Relaxed structures from a DFT study of H2O adsorbed on Ir(111) precovered with 13.6 F per nm²

They can include metastable forms and reference structures, such as a clean host or a free molecule. Learned potentials proposed many of the starting structures, and made any amorphous part.

A slab (F14H2Ir96O), relaxed in rev-vdW-DF2 with the first 64 atoms held:
113
Lattice="10.9144 0 0 -5.4572 9.4522 0 0 0 27.5" pbc="T T F"
Ir 1.364 0.788 6
Ir 4.093 0.788 6
Ir 6.822 0.788 6
Ir 9.55 0.788 6
Ir 0 3.151 6
Ir 2.729 3.151 6
Ir 5.457 3.151 6
Ir 8.186 3.151 6
Ir -1.364 5.514 6
Ir 1.364 5.514 6
Ir 4.093 5.514 6
Ir 6.822 5.514 6
Ir -2.729 7.877 6
Ir 0 7.877 6
Ir 2.729 7.877 6
Ir 5.457 7.877 6
Ir 0 0 8.228
Ir 2.729 0 8.228
Ir 5.457 0 8.228
Ir 8.186 0 8.228
Ir -1.364 2.363 8.228
Ir 1.364 2.363 8.228
Ir 4.093 2.363 8.228
Ir 6.822 2.363 8.228
Ir -2.729 4.726 8.228
Ir 0 4.726 8.228
Ir 2.729 4.726 8.228
Ir 5.457 4.726 8.228
Ir -4.093 7.089 8.228
Ir -1.364 7.089 8.228
Ir 1.364 7.089 8.228
Ir 4.093 7.089 8.228
Ir 0 1.575 10.456
Ir 2.729 1.575 10.456
Ir 5.457 1.575 10.456
Ir 8.186 1.575 10.456
Ir -1.364 3.938 10.456
Ir 1.364 3.938 10.456
Ir 4.093 3.938 10.456
Ir 6.822 3.938 10.456
Ir -2.729 6.301 10.456
Ir 0 6.301 10.456
Ir 2.729 6.301 10.456
Ir 5.457 6.301 10.456
Ir -4.093 8.665 10.456
Ir -1.364 8.665 10.456
Ir 1.364 8.665 10.456
Ir 4.093 8.665 10.456
Ir 1.364 0.788 12.684
Ir 4.093 0.788 12.684
Ir 6.822 0.788 12.684
Ir 9.55 0.788 12.684
Ir 0 3.151 12.684
Ir 2.729 3.151 12.684
Ir 5.457 3.151 12.684
Ir 8.186 3.151 12.684
Ir -1.364 5.514 12.684
Ir 1.364 5.514 12.684
Ir 4.093 5.514 12.684
Ir 6.822 5.514 12.684
Ir -2.729 7.877 12.684
Ir 0 7.877 12.684
Ir 2.729 7.877 12.684
Ir 5.457 7.877 12.684
Ir 8.184 0.002 14.925
Ir 1.386 2.369 14.913
Ir 4.104 2.358 14.947
Ir 6.821 2.362 14.946
Ir 9.541 2.368 14.908
Ir -2.727 4.729 14.946
Ir 0.005 4.723 14.941
Ir 2.736 4.721 14.941
Ir 5.464 4.719 14.948
Ir -4.085 7.082 14.94
Ir -1.36 7.086 14.947
Ir 1.368 7.085 14.94
Ir 4.093 7.076 14.93
Ir -2.722 9.448 14.941
Ir 5.466 9.434 14.904
Ir 0.002 9.451 14.946
Ir 0.002 1.564 17.028
Ir 2.715 1.57 17.092
Ir 5.469 1.568 17.097
Ir 8.221 1.566 17.086
Ir -1.347 3.913 17.089
Ir 1.363 3.914 17.093
Ir 4.101 3.933 17.098
Ir 6.83 3.935 17.097
Ir -2.727 6.301 17.095
Ir 0.008 6.295 17.092
Ir 2.733 6.293 17.08
Ir 5.459 6.308 17.09
Ir -4.104 8.681 17.085
Ir -1.357 8.663 17.094
Ir 1.384 8.662 17.086
Ir 4.112 8.672 17.097
F 2.692 1.568 18.991
F 5.477 1.562 18.989
F 8.26 1.556 18.998
F -1.334 3.891 18.988
F 1.349 3.883 18.991
F 4.104 3.934 18.989
F 6.833 3.937 18.989
F -2.727 6.302 18.987
F 0.013 6.293 18.984
F 2.73 6.281 18.992
F 5.42 6.372 19.03
F -4.131 8.711 18.997
F -1.35 8.662 18.986
F 1.467 8.658 19.026
O 4.086 8.629 19.18
H 4.543 7.785 19.465
H 3.127 8.598 19.464

A slab (F14H2Ir96O), relaxed in rev-vdW-DF2 with the first 64 atoms held:
113
Lattice="10.9144 0 0 -5.4572 9.4522 0 0 0 27.5" pbc="T T F"
Ir 1.364 0.788 6
Ir 4.093 0.788 6
Ir 6.822 0.788 6
Ir 9.55 0.788 6
Ir 0 3.151 6
Ir 2.729 3.151 6
Ir 5.457 3.151 6
Ir 8.186 3.151 6
Ir -1.364 5.514 6
Ir 1.364 5.514 6
Ir 4.093 5.514 6
Ir 6.822 5.514 6
Ir -2.729 7.877 6
Ir 0 7.877 6
Ir 2.729 7.877 6
Ir 5.457 7.877 6
Ir 0 0 8.228
Ir 2.729 0 8.228
Ir 5.457 0 8.228
Ir 8.186 0 8.228
Ir -1.364 2.363 8.228
Ir 1.364 2.363 8.228
Ir 4.093 2.363 8.228
Ir 6.822 2.363 8.228
Ir -2.729 4.726 8.228
Ir 0 4.726 8.228
Ir 2.729 4.726 8.228
Ir 5.457 4.726 8.228
Ir -4.093 7.089 8.228
Ir -1.364 7.089 8.228
Ir 1.364 7.089 8.228
Ir 4.093 7.089 8.228
Ir 0 1.575 10.456
Ir 2.729 1.575 10.456
Ir 5.457 1.575 10.456
Ir 8.186 1.575 10.456
Ir -1.364 3.938 10.456
Ir 1.364 3.938 10.456
Ir 4.093 3.938 10.456
Ir 6.822 3.938 10.456
Ir -2.729 6.301 10.456
Ir 0 6.301 10.456
Ir 2.729 6.301 10.456
Ir 5.457 6.301 10.456
Ir -4.093 8.665 10.456
Ir -1.364 8.665 10.456
Ir 1.364 8.665 10.456
Ir 4.093 8.665 10.456
Ir 1.364 0.788 12.684
Ir 4.093 0.788 12.684
Ir 6.822 0.788 12.684
Ir 9.55 0.788 12.684
Ir 0 3.151 12.684
Ir 2.729 3.151 12.684
Ir 5.457 3.151 12.684
Ir 8.186 3.151 12.684
Ir -1.364 5.514 12.684
Ir 1.364 5.514 12.684
Ir 4.093 5.514 12.684
Ir 6.822 5.514 12.684
Ir -2.729 7.877 12.684
Ir 0 7.877 12.684
Ir 2.729 7.877 12.684
Ir 5.457 7.877 12.684
Ir 8.184 0.006 14.93
Ir 1.37 2.343 14.913
Ir -1.359 2.358 14.939
Ir 4.099 2.359 14.942
Ir 6.826 2.364 14.947
Ir -0.011 4.731 14.91
Ir 2.749 4.728 14.909
Ir 5.468 4.72 14.943
Ir 8.184 4.724 14.945
Ir -4.087 7.087 14.945
Ir -1.362 7.091 14.945
Ir 1.369 7.087 14.935
Ir 4.097 7.087 14.93
Ir -5.451 9.448 14.938
Ir -2.72 9.445 14.946
Ir 0 9.45 14.945
Ir 1.37 3.934 17.03
Ir 0.015 1.582 17.094
Ir 2.725 1.589 17.092
Ir 5.463 1.571 17.094
Ir 8.2 1.569 17.089
Ir -1.336 3.934 17.088
Ir 4.079 3.936 17.091
Ir 6.824 3.938 17.097
Ir -2.722 6.297 17.094
Ir 0.02 6.28 17.088
Ir 2.724 6.277 17.082
Ir 5.456 6.302 17.09
Ir -4.09 8.665 17.092
Ir -1.352 8.66 17.097
Ir 1.379 8.655 17.086
Ir 4.101 8.654 17.092
F 0.038 1.612 18.994
F 2.715 1.61 18.991
F 5.469 1.567 18.986
F 8.209 1.56 18.991
F -1.308 3.934 18.988
F 4.057 3.937 18.991
F 6.825 3.941 18.988
F 2.708 6.24 19.001
F -2.72 6.296 18.987
F 0.034 6.256 18.989
F 5.413 6.362 19.03
F 1.459 8.648 19.026
F -4.097 8.666 18.994
F -1.343 8.658 18.989
O 4.066 8.602 19.167
H 4.525 7.761 19.458
H 3.106 8.576 19.453

A slab (F14H2Ir96O), relaxed in rev-vdW-DF2 with the first 64 atoms held:
113
Lattice="10.9144 0 0 -5.4572 9.4522 0 0 0 27.5" pbc="T T F"
Ir 1.364 0.788 6
Ir 4.093 0.788 6
Ir 6.822 0.788 6
Ir 9.55 0.788 6
Ir 0 3.151 6
Ir 2.729 3.151 6
Ir 5.457 3.151 6
Ir 8.186 3.151 6
Ir -1.364 5.514 6
Ir 1.364 5.514 6
Ir 4.093 5.514 6
Ir 6.822 5.514 6
Ir -2.729 7.877 6
Ir 0 7.877 6
Ir 2.729 7.877 6
Ir 5.457 7.877 6
Ir 0 0 8.228
Ir 2.729 0 8.228
Ir 5.457 0 8.228
Ir 8.186 0 8.228
Ir -1.364 2.363 8.228
Ir 1.364 2.363 8.228
Ir 4.093 2.363 8.228
Ir 6.822 2.363 8.228
Ir -2.729 4.726 8.228
Ir 0 4.726 8.228
Ir 2.729 4.726 8.228
Ir 5.457 4.726 8.228
Ir -4.093 7.089 8.228
Ir -1.364 7.089 8.228
Ir 1.364 7.089 8.228
Ir 4.093 7.089 8.228
Ir 0 1.575 10.456
Ir 2.729 1.575 10.456
Ir 5.457 1.575 10.456
Ir 8.186 1.575 10.456
Ir -1.364 3.938 10.456
Ir 1.364 3.938 10.456
Ir 4.093 3.938 10.456
Ir 6.822 3.938 10.456
Ir -2.729 6.301 10.456
Ir 0 6.301 10.456
Ir 2.729 6.301 10.456
Ir 5.457 6.301 10.456
Ir -4.093 8.665 10.456
Ir -1.364 8.665 10.456
Ir 1.364 8.665 10.456
Ir 4.093 8.665 10.456
Ir 1.364 0.788 12.684
Ir 4.093 0.788 12.684
Ir 6.822 0.788 12.684
Ir 9.55 0.788 12.684
Ir 0 3.151 12.684
Ir 2.729 3.151 12.684
Ir 5.457 3.151 12.684
Ir 8.186 3.151 12.684
Ir -1.364 5.514 12.684
Ir 1.364 5.514 12.684
Ir 4.093 5.514 12.684
Ir 6.822 5.514 12.684
Ir -2.729 7.877 12.684
Ir 0 7.877 12.684
Ir 2.729 7.877 12.684
Ir 5.457 7.877 12.684
Ir 0.018 0.009 14.923
Ir 2.753 0.003 14.929
Ir 8.201 0.004 14.922
Ir -1.361 2.365 14.94
Ir 1.38 2.366 14.94
Ir 6.829 2.359 14.949
Ir -2.726 4.721 14.947
Ir 0.002 4.713 14.938
Ir 5.463 4.724 14.948
Ir -4.084 7.082 14.938
Ir -1.373 7.087 14.934
Ir 1.347 7.074 14.879
Ir 4.11 7.092 14.918
Ir 5.474 0 14.952
Ir 4.109 2.366 14.953
Ir 2.744 4.73 14.952
Ir 8.19 1.547 17.095
Ir 0.017 1.583 17.079
Ir 2.742 1.568 17.092
Ir 5.48 1.552 17.104
Ir -1.362 3.924 17.089
Ir 1.385 3.948 17.096
Ir 6.822 3.931 17.098
Ir 4.092 3.95 17.104
Ir -2.735 6.303 17.09
Ir -0.016 6.286 17.069
Ir 2.703 6.33 17.07
Ir 5.446 6.305 17.089
Ir 1.386 8.614 17.068
Ir -4.077 8.665 17.092
Ir -1.342 8.659 17.089
Ir 4.14 8.677 17.065
F 2.09 7.514 18.755
F 2.711 1.504 19.032
F 5.484 1.533 19.001
F 8.186 1.501 18.993
F 0.023 1.607 18.991
F -1.368 3.917 18.979
F 6.824 3.928 18.989
F 1.397 3.981 18.993
F 4.082 3.955 19
F -2.738 6.289 18.984
F -0.062 6.257 18.966
F 5.421 6.322 18.996
F -1.32 8.65 18.997
F 4.266 8.709 19.012
O -4.081 8.72 19.162
H 1.84 0.109 19.448
H -5.045 8.755 19.444
